Relaxed structures: amorphous Si30Te59Se11

A learned potential made each cell by melting and quenching, and DFT then relaxed it at 0 K.

A cell of the glass, with its volume free (11 Se, 30 Si and 59 Te atoms), relaxed in r2SCAN+rVV10:
100
Lattice="15.2538 0 0 0 15.2538 0 0 0 15.2538" pbc="T T T"
Te 4.398 6.078 0.084
Te 3.477 0.186 0.326
Te 10.576 0.665 0.316
Si 0.086 9.023 0.291
Si 13.521 5.82 0.402
Te 11.605 4.573 1.484
Te 0.517 10.958 1.837
Te 1.068 0.976 1.971
Te 4.543 4.063 2.086
Te 14.456 7.436 2.057
Te 7.204 3.351 2.175
Si 2.873 10.14 2.196
Te 6.732 8.336 2.447
Te 12.968 13.799 2.473
Se 9.591 11.135 2.826
Te 13.444 1.197 2.872
Te 8.199 14.778 3.316
Te 4.433 11.672 3.429
Te 1.565 13.835 3.423
Te 10.052 1.533 3.462
Se 3.057 8.226 3.478
Si 8.623 9.278 3.801
Te 10.077 7.227 3.941
Si 5.028 9.259 4.067
Si 9.321 12.788 4.434
Te 4.876 1.069 4.617
Te 1.974 3.886 4.884
Se 13.019 9.556 4.882
Te 13.068 4.528 5.121
Te 5.855 5.091 5.173
Si 2.701 15.191 5.199
Te 11.613 13.149 5.397
Si 4.239 3.248 5.794
Si 11.419 8.193 5.813
Te 0.988 1.59 6.05
Si 7.941 9.805 5.994
Se 1.085 10.452 6.011
Te 9.468 2.487 6.087
Te 7.484 12.276 6.054
Te 5.654 8.829 6.48
Si 14.331 9.589 6.74
Si 12.599 6.39 6.772
Si 11.673 3.389 6.907
Te 3.436 13.473 6.902
Se 14.856 13.672 7.325
Te 9.885 9.288 7.523
Si 1.35 12.177 7.48
Te 7.232 5.232 7.643
Te 14.774 7.287 7.677
Te 11.06 13.878 8.069
Te 13.101 1.752 8.242
Se 11.199 5.253 8.2
Te 3.909 2.848 8.261
Te 7.429 0.498 8.641
Te 15.041 3.749 8.649
Se 13.347 10.437 8.628
Si 13.256 12.728 8.684
Si 5.229 4.825 9.077
Te 3.501 6.585 9.543
Te 1.879 11.196 9.735
Te 1.625 0.116 9.781
Te 9.166 2.061 10.13
Se 6.731 12.417 10.569
Si 0.98 13.217 10.943
Si 6.835 14.711 10.86
Te 8.927 6.898 10.987
Si 0.24 3.7 11.141
Te 13.695 13.138 11.132
Te 10.74 15.225 11.1
Te 5.092 8.167 11.24
Te 6.083 4.037 11.326
Te 12.563 6.247 11.603
Te 10.366 10.758 11.554
Te 0.08 6.196 11.695
Si 2.608 1.014 11.872
Te 13.773 2.068 11.906
Se 2.417 3.307 11.866
Si 6.697 6.334 12.078
Si 8.115 11.729 12.271
Te 5.053 0.373 12.441
Si 8.574 15.084 12.431
Si 9.343 8.734 12.673
Se 1.798 12.933 13.045
Te 10.155 3.556 13.065
Te 7.162 9.731 13.5
Te 13.608 9.544 13.801
Si 1.819 15.139 13.766
Si 12.598 7.226 13.938
Se 8.392 13.309 13.885
Si 8.822 1.606 13.974
Te 2.056 8.407 14.06
Si 13.984 2.368 14.403
Te 7.077 6.213 14.601
Te 10.248 7.667 14.783
Si 11.725 2.808 14.942
Si 15.124 0.4 14.988
Te 6.601 1.972 15.032
Te 13.749 13.579 15.002
Te 0.189 4.227 15.232
Te 3.929 10.094 15.198

A cell of the glass, with its volume free (11 Se, 30 Si and 59 Te atoms), relaxed in r2SCAN+rVV10:
100
Lattice="15.1199 0 0 0 15.1199 0 0 0 15.1199" pbc="T T T"
Si 3.263 7.057 0.242
Te 12.08 2.199 0.623
Te 9.048 10.257 0.552
Se 3.007 3.307 0.728
Te 5.777 12.394 0.735
Te 5.487 8.11 0.846
Te 13.377 9.59 0.941
Te 6.8 4.398 1.325
Te 2.163 10.595 1.612
Si 4.654 10.349 1.743
Te 11.377 13.246 1.779
Te 8.926 0.247 2.11
Te 13.976 12.088 2.112
Si 4.767 3.222 2.164
Te 5.234 0.714 2.427
Te 2.122 6.397 2.376
Te 2.062 0.525 2.742
Te 14.289 0.214 2.763
Si 1.941 8.734 3.337
Te 10.076 4.057 3.592
Te 10.795 7.622 4.009
Si 5.104 10.486 4.034
Si 9.608 1.616 4.059
Te 12.804 4.05 4.204
Te 14.692 9.042 4.203
Se 4.402 3.821 4.336
Te 7.58 10.377 4.282
Si 5.369 1.757 4.728
Se 4.682 12.618 4.755
Si 13.54 0.066 5.189
Te 0.86 4.985 5.238
Si 2.163 15.027 5.194
Te 3.588 8.874 5.26
Si 12.394 6.234 5.448
Te 2.147 12.479 5.351
Si 11.197 0.638 5.61
Si 14.608 7.063 5.743
Te 13.735 12.697 5.713
Te 7.644 1.918 5.778
Te 7.13 6.227 5.759
Te 9.915 13.582 5.808
Si 9.361 7.353 6.09
Se 4.109 0.609 6.261
Se 11.494 10.147 6.458
Te 0.344 1.038 6.556
Si 11.665 12.332 7.119
Te 7.572 11.022 7.162
Si 9.474 9.37 7.286
Te 10.98 6.019 7.511
Te 11.065 1.914 7.787
Si 1.023 5.199 7.783
Te 5.842 7.546 7.862
Te 0.503 7.655 8.001
Te 14.034 3.907 8.386
Te 3.165 4.028 8.482
Te 4.039 12.948 8.5
Te 0.038 11.317 8.553
Te 8.866 0.581 8.912
Te 6.798 3.72 9.139
Si 5.003 5.599 9.314
Se 11.641 12.94 9.331
Te 5.307 0.021 9.58
Te 9.731 8.719 9.693
Te 8.126 10.934 10.248
Si 13.417 11.819 10.331
Te 1.807 10.338 10.467
Si 2.771 12.657 10.635
Si 13.526 4.614 10.759
Te 6.127 8.778 10.907
Te 11.051 5.144 10.964
Te 1.204 14.679 10.951
Se 4.221 6.783 11.066
Se 14.652 6.507 11.406
Te 9.322 1.485 11.5
Si 7.295 3.052 11.533
Te 6.606 13.69 11.557
Te 12.596 9.888 11.792
Si 14.379 13.335 11.868
Te 14.186 2.574 12.045
Si 4.454 12.574 12.291
Se 2.367 4.385 12.631
Se 7.515 5.074 12.682
Te 12.428 14.674 12.865
Te 5.564 1.941 13.039
Te 5.104 10.24 13.05
Si 0.754 5.892 13.232
Si 11.32 4.862 13.44
Te 1.705 8.172 13.731
Te 9.341 12.173 13.66
Te 0.293 12.103 13.777
Si 13.171 11.003 13.994
Si 13.242 3.71 14.081
Si 5.915 4.196 14.086
Si 3.726 4.955 14.382
Te 8.933 7.846 14.415
Si 11.673 12.793 14.396
Te 9.76 3.161 14.504
Te 3.657 13.564 14.484
Te 11.578 6.969 14.783
Se 14.707 5.156 15.094

A cell of the glass, with its volume free (11 Se, 30 Si and 59 Te atoms), relaxed in r2SCAN+rVV10:
100
Lattice="15.0065 0 0 0 15.0065 0 0 0 15.0065" pbc="T T T"
Si 14.289 12.972 0.093
Te 2.684 1.199 0.649
Si 1.994 3.636 0.799
Te 10.492 3.962 0.846
Te 8.674 7.447 0.831
Te 4.141 10.969 0.77
Te 14.448 3.783 0.909
Te 9.656 13.184 1.184
Te 4.758 8.383 1.665
Te 0.74 9.889 2.056
Si 10.021 5.951 2.347
Te 8.068 11.185 2.432
Te 5.443 4.534 2.508
Te 14.286 13.778 2.483
Si 2.939 4.299 2.876
Te 12.004 7.306 3.082
Si 2.632 8.539 3.085
Te 7.969 1.188 3.209
Te 5.85 12.598 3.219
Te 1.427 12.226 3.441
Te 1.515 6.313 3.519
Se 4.196 1.065 3.9
Si 5.982 2.5 3.975
Te 8.68 5.109 4.282
Te 7.25 8.808 4.601
Si 2.861 2.779 4.672
Te 12.807 5.229 4.699
Te 10.053 12.965 5.015
Te 3.431 9.81 5.134
Te 12.654 11.613 5.132
Te 7.24 14.222 5.075
Te 0.526 2.004 5.19
Si 10.622 4.663 5.771
Te 14.535 8.418 5.838
Te 9.619 8.97 5.98
Te 3.05 13.494 6.307
Te 6.395 3.062 6.417
Te 6.176 6.894 6.385
Te 11.266 2.342 6.584
Si 3.95 3.542 6.635
Si 1.384 9.864 6.684
Te 13.888 13.511 6.836
Te 3.136 5.918 7.102
Si 1.066 12.185 7.283
Se 6.836 11.602 7.412
Te 12.719 9.885 7.463
Te 10.125 14.096 7.525
Si 0.871 2.576 7.653
Se 9.781 5.532 7.74
Si 8.566 10.327 7.919
Te 0.531 5.021 8.123
Si 3.065 2.184 8.277
Si 3.412 14.904 8.325
Si 5.831 8.137 8.568
Te 4.463 10.269 8.575
Si 10.501 3.557 8.688
Te 1.98 8.77 8.872
Te 10.46 11.736 8.995
Te 14.572 0.914 9.083
Te 12.193 7.1 9.135
Se 5.473 14.427 9.259
Te 8.539 2.293 9.661
Te 7.997 8.656 9.73
Te 4.881 6.143 9.826
Te 1.213 12.104 9.842
Si 1.639 14.56 9.81
Te 12.327 4.252 10.305
Te 3.291 2.826 10.732
Te 13.561 8.879 10.708
Si 4.867 14.277 11.47
Si 2.842 0.463 11.591
Te 10.99 9.656 11.606
Se 12.598 13.291 11.799
Te 8.834 14.062 11.886
Si 8.928 3.008 12.045
Se 4.598 12.024 11.993
Te 8.726 5.533 12.113
Se 0.346 5.216 12.287
Te 5.634 7.056 12.449
Te 11.381 2.514 12.631
Te 3.197 8.365 12.583
Si 6.671 14.912 12.85
Se 14.579 1.141 12.958
Si 11.516 11.673 13.025
Te 6.939 2.357 13.453
Si 1.913 6.431 13.487
Si 1.616 0.288 13.566
Te 7.834 10.444 13.569
Si 13.193 14.478 13.688
Te 12.162 7.009 13.774
Si 9.386 12.427 13.763
Si 5.753 11.854 13.975
Te 1.533 12.784 13.956
Si 14.225 5.668 14.254
Si 9.983 5.87 14.303
Se 3.353 4.913 14.414
Te 13.036 10.785 14.836
Te 11.287 0.554 14.888
Se 0.468 7.494 14.887
Se 6.121 13.934 14.854

A cell of the glass, with its volume free (11 Se, 30 Si and 59 Te atoms), relaxed in r2SCAN+rVV10:
100
Lattice="15.311 0 0 0 15.311 0 0 0 15.311" pbc="T T T"
Te 14.746 9.669 0.308
Te 13.041 11.877 0.279
Te 12.011 2.915 0.359
Se 3.345 10.551 0.503
Te 8.502 13.117 0.534
Te 6.65 5.508 0.616
Te 1.412 6.837 0.592
Se 7.225 1.803 1.358
Te 10.64 14.642 1.363
Te 4.65 13.992 1.498
Si 7.035 14.847 1.661
Si 3.248 0.785 1.767
Te 9.406 8.103 1.802
Te 14.501 5.746 1.918
Te 0.89 15.103 1.921
Si 0.631 3.65 2.132
Se 5.805 9.313 2.887
Te 2.866 4.458 3.06
Te 6.641 5.451 3.318
Si 7.491 7.847 3.437
Te 14.987 1.745 3.481
Se 10.371 1.951 3.748
Si 9.813 15.059 3.722
Te 3.806 2.005 3.91
Se 7.573 14.6 3.888
Si 10.567 7.785 4.012
Te 12.471 9.411 4.074
Te 2.361 8.613 4.261
Te 11.553 5.483 4.392
Si 4.595 9.654 4.835
Te 4.875 12.128 5.329
Te 10.854 13.559 5.513
Te 8.672 8.371 5.619
Si 10.082 2.466 5.966
Te 14.842 6.546 5.954
Te 9.326 4.888 6.062
Si 13.238 8.593 6.315
Si 1.174 8.502 6.506
Te 14.559 14.064 6.625
Se 8.446 1.092 6.763
Te 12.408 2.206 6.998
Te 14.86 10.378 7.013
Te 1.059 2.292 7.091
Te 6.267 4.445 7.128
Te 5.201 8.758 7.14
Si 12.245 14.992 7.102
Te 4.748 15.176 7.223
Si 4.89 11.264 7.697
Te 11.424 8.056 8.014
Si 0.708 0.039 8.238
Si 7.462 2.508 8.251
Si 14.527 5.697 8.448
Te 11.204 10.903 8.505
Te 12.152 5.162 8.585
Te 2.372 7.841 8.625
Si 2.845 14.337 8.703
Te 2.683 11.766 8.843
Te 6.998 11.99 8.92
Si 5.796 1.157 9.143
Te 0.931 4.017 9.238
Te 11.182 14.383 9.364
Te 5.451 5.195 9.637
Te 15.15 7.653 9.844
Se 8.949 3.134 9.873
Te 4.095 2.568 10.334
Se 7.045 15.244 10.624
Te 0.01 0.009 10.66
Te 5.465 8.664 10.702
Si 12.827 0.176 10.978
Si 11.641 10.647 11.005
Te 3.283 15.145 11.026
Si 6.357 11.007 11.142
Te 12.284 2.648 11.313
Te 14.047 11.356 11.307
Te 8.868 8.081 11.362
Si 7.981 1.815 11.518
Te 11.556 8.351 12.002
Te 2.511 5.37 12.121
Te 1.693 9.264 12.41
Si 8.201 10.306 12.395
Te 10.024 12.055 12.389
Te 4.878 12.455 12.577
Si 4.087 8.691 12.82
Te 6.508 3.284 12.965
Se 14.114 5.301 13.132
Se 12.635 14.598 13.129
Te 9.409 0.756 13.291
Si 13.952 12.728 13.406
Si 13.349 3.151 13.555
Te 4.399 6.422 13.936
Te 1.12 13.15 13.886
Si 0.889 5.137 14.049
Se 15.005 1.66 14.106
Si 4.869 10.45 14.087
Si 1.457 10.715 14.476
Si 8.172 2.437 14.664
Te 7.236 9.899 14.759
Te 3.43 2.163 14.947
Si 1.102 3.094 15.193
Te 9.677 4.416 15.193

A cell of the glass, with its volume free (11 Se, 30 Si and 59 Te atoms), relaxed in r2SCAN+rVV10:
100
Lattice="15.3719 0 0 0 15.3719 0 0 0 15.3719" pbc="T T T"
Te 13.235 7.604 0.018
Se 6.978 10.741 0.289
Te 13.389 11.538 0.359
Si 14.81 9.478 0.545
Te 1.05 2.661 0.651
Te 5.189 5.185 0.695
Se 8.898 13.961 0.765
Te 1.268 5.392 0.939
Te 12.62 3.94 1.042
Te 4.275 8.201 1.009
Te 8.324 2.304 1.069
Si 14.202 5.833 1.524
Te 4.936 13.691 2.216
Te 3.285 11.505 2.266
Se 0.649 9.096 2.459
Te 3.994 1.996 3.132
Si 5.313 8.314 3.205
Te 7.787 8.987 3.21
Te 6.935 4.558 3.825
Te 12.223 9.835 3.783
Te 12.909 12.519 3.758
Te 1.21 14.17 3.823
Si 3.604 15 3.903
Te 13.718 6.237 3.982
Si 14.424 8.656 4.046
Te 9.121 0.045 4.355
Te 4.035 10.094 4.513
Si 5.378 6.411 4.623
Te 2.988 5.639 5.034
Te 0.455 2.866 5.098
Si 2.973 3.118 5.148
Te 10.363 2.711 5.174
Si 8.252 8.291 5.544
Si 0.346 0.381 5.59
Te 10.096 6.516 5.585
Te 8.168 12.514 5.575
Te 13.188 0.323 5.662
Si 8.578 4.509 5.735
Se 4.737 14.493 5.836
Si 12.251 13.334 6.029
Te 0.293 8.54 6.215
Si 10 14.062 6.229
Te 0.921 11.236 6.631
Te 6.241 7.382 6.808
Te 9.355 10.179 6.831
Se 4.053 2.557 7.104
Si 3.63 0.311 7.434
Te 12.975 4.834 7.603
Si 10.022 2.298 7.739
Te 4.63 11.493 7.83
Te 13.184 11.876 7.88
Te 1.218 15.127 7.868
Te 7.943 3.727 8.051
Te 9.887 15.255 8.453
Te 9.828 7.858 8.825
Si 11.769 3.167 9.103
Te 0.832 4.157 9.171
Si 11.893 6.377 9.286
Te 0.837 11.304 9.377
Te 3.49 8.03 9.478
Si 3.222 10.515 9.655
Te 4.672 15.339 9.732
Te 11.17 11.843 9.865
Si 5.188 12.832 9.872
Te 13.232 1.319 9.98
Te 13.551 8.161 9.972
Te 3.376 3.849 10.187
Te 7.691 12.828 10.152
Si 11.34 9.352 10.286
Te 7.556 10.089 10.457
Te 10.885 4.697 10.9
Si 15.036 2.824 10.987
Te 7.743 0.949 11.313
Te 1.753 7.322 11.52
Se 3.981 11.677 11.492
Te 1.404 1.223 11.85
Te 14.304 13.059 12.128
Se 10.834 8.764 12.434
Te 3.213 5.291 12.57
Si 8.959 10.058 12.594
Te 10.186 0.843 12.794
Te 14.366 4.506 12.752
Te 5.805 7.952 12.811
Se 7.377 4.3 13.147
Si 15.276 15.124 13.205
Se 9.737 12.078 13.282
Si 6.696 0.179 13.494
Se 6.048 13.375 13.665
Te 4.746 1.529 14.246
Si 7.588 9.079 14.193
Si 6.759 6.169 14.315
Te 1.273 10.055 14.26
Si 15.333 12.195 14.266
Te 13.247 0.707 14.391
Si 7.952 12.529 14.616
Si 8.626 0.44 14.799
Si 14.266 2.975 14.761
Te 1.491 14.119 14.889
Si 6.458 3.243 14.976
Se 8.542 7.288 15.244

A cell of the glass, with its volume free (11 Se, 30 Si and 59 Te atoms), relaxed in r2SCAN+rVV10:
100
Lattice="15.2166 0 0 0 15.2166 0 0 0 15.2166" pbc="T T T"
Si 2.363 10.322 0.38
Te 0.146 11.541 0.5
Te 0.626 2.92 0.746
Si 11.519 5.482 0.788
Te 12.624 14.568 1.43
Te 5.221 0.768 1.535
Te 9.039 12.553 1.467
Te 9.997 7.351 1.609
Te 3.904 4.789 1.9
Te 14.874 6.781 2.047
Te 12.134 3.646 2.418
Te 12.235 10.344 2.413
Si 14.571 4.318 2.456
Si 11.303 12.677 2.57
Si 2.242 3.061 2.676
Te 5.411 12.923 2.749
Te 2.826 9.821 2.843
Si 3.305 1.026 3.202
Te 5.551 10.157 3.259
Te 14.79 11.015 3.259
Te 1.816 14.216 3.267
Si 7.78 13.291 3.507
Si 6.376 1.421 3.669
Se 7.298 3.507 3.735
Si 5.442 4.844 3.879
Te 6.579 7.074 3.992
Se 8.23 0.249 4.201
Te 0.659 3.753 4.538
Te 11.08 13.225 5.031
Se 4.558 1.329 5.108
Te 8.701 11.783 5.321
Te 10.238 6.244 5.62
Te 14.229 14.987 5.649
Si 1.323 13.904 5.763
Se 4.306 4.736 5.866
Si 5.394 6.73 6.213
Te 12.57 3.323 6.407
Te 1.533 11.512 6.369
Te 5.342 12.068 6.42
Te 3.688 8.502 6.778
Te 14.161 7.106 6.937
Si 11.673 7.437 7.342
Te 13.938 10.966 7.329
Si 10.504 4.48 7.426
Te 2.56 0.093 7.513
Te 11.153 9.87 7.628
Te 8.62 2.793 7.747
Si 5.331 10.043 7.945
Te 7.641 8.994 7.975
Si 14.105 0.146 8.118
Te 6.884 6.358 8.152
Te 6.146 13.901 8.33
Te 0.982 4.44 8.381
Te 11.705 14.793 8.636
Te 13.941 2.732 8.74
Si 14.521 8.888 8.736
Te 8.567 12.585 8.85
Te 0.765 14.236 9.333
Te 4.609 2.263 9.432
Te 11.149 5.937 9.376
Te 1.579 8.559 9.86
Si 2.496 3.509 10.128
Te 4.717 10.909 10.242
Si 8.771 2.764 10.279
Te 12.779 8.708 10.587
Se 7.6 0.905 10.939
Si 11.331 0.471 10.976
Se 10.935 2.753 11.044
Te 3.577 5.573 11.085
Te 11.13 11.762 11.345
Si 5.28 3.72 11.41
Te 7.622 4.724 11.434
Te 5.484 8.576 11.437
Si 8.812 12.717 11.358
Te 3.937 14.207 11.576
Te 1.091 2.244 11.769
Si 9.313 14.918 11.876
Si 0.972 9.149 12.293
Te 0.546 11.687 12.438
Si 14.183 7.971 12.531
Te 13.209 0.049 12.617
Te 9.441 8.358 12.699
Si 2.974 0.967 12.854
Si 7.214 9.49 13.04
Te 14.597 5.534 13.097
Te 7.218 12.004 13.152
Si 2.624 12.927 13.332
Te 4.845 2.529 13.608
Se 9.576 0.124 14.121
Te 11.523 11.734 14.073
Te 10.041 4.518 14.203
Te 2.32 8.198 14.22
Si 11.612 14.246 14.337
Se 12.957 8.573 14.383
Si 8.948 6.75 14.603
Se 3.993 11.649 14.624
Te 1.697 14.891 14.659
Se 6.651 6.609 14.773
Si 13.493 6.498 15.178
Se 6.571 8.94 15.201
